Relaxed crystal structures

Ti5Nb2O14 (Cmmm), relaxed in r2SCAN:
{"group": "Cmmm", "cell": {"a": 6.566, "b": 6.626, "c": 20.961}, "sites": [["Ti", "2a", 0, 0, 0], ["Ti", "2c", 0.5, 0, 0.5], ["Ti", "4k", 0, 0, 0.1455], ["Ti", "4k", 0, 0, 0.2849], ["Ti", "4k", 0, 0, 0.4303], ["Ti", "4l", 0, 0.5, 0.216], ["Nb", "4l", 0, 0.5, 0.0741], ["Nb", "4l", 0, 0.5, 0.3577], ["O", "4h", 0.1951, 0, 0.5], ["O", "4i", 0, 0.3021, 0], ["O", "8n", 0, 0.3025, 0.1437], ["O", "8n", 0, 0.3026, 0.2858], ["O", "8n", 0, 0.3028, 0.4293], ["O", "8o", 0.194, 0, 0.3575], ["O", "8o", 0.1942, 0, 0.0715], ["O", "8o", 0.195, 0, 0.2147]]}

Ti5Nb2O14 (P42/mnm), relaxed in r2SCAN:
{"group": "P4_2/mnm", "cell": {"a": 4.665, "c": 20.978}, "sites": [["Ti", "2a", 0, 0, 0], ["Ti", "4e", 0, 0, 0.1444], ["Ti", "4e", 0, 0, 0.2816], ["Nb", "4e", 0, 0, 0.4253], ["O", "4f", 0.3028, 0.3028, 0], ["O", "8j", 0.3025, 0.3025, 0.1435], ["O", "8j", 0.3042, 0.3042, 0.2862], ["O", "8j", 0.3052, 0.3052, 0.4289]]}

PbTiTeO6 (P-31c), relaxed in r2SCAN:
{"group": "P-31c", "cell": {"a": 5.22, "c": 10.741}, "sites": [["Pb", "2b", 0, 0, 0], ["Ti", "2c", "1/3", "2/3", 0.25], ["Te", "2d", "2/3", "1/3", 0.25], ["O", "12i", 0.0056, 0.3872, 0.6494]]}

SrTiTeO6 (P-31c), relaxed in r2SCAN:
{"group": "P-31c", "cell": {"a": 5.198, "c": 10.709}, "sites": [["Sr", "2b", 0, 0, 0], ["Ti", "2c", "1/3", "2/3", 0.25], ["Te", "2d", "2/3", "1/3", 0.25], ["O", "12i", 0.006, 0.3852, 0.649]]}
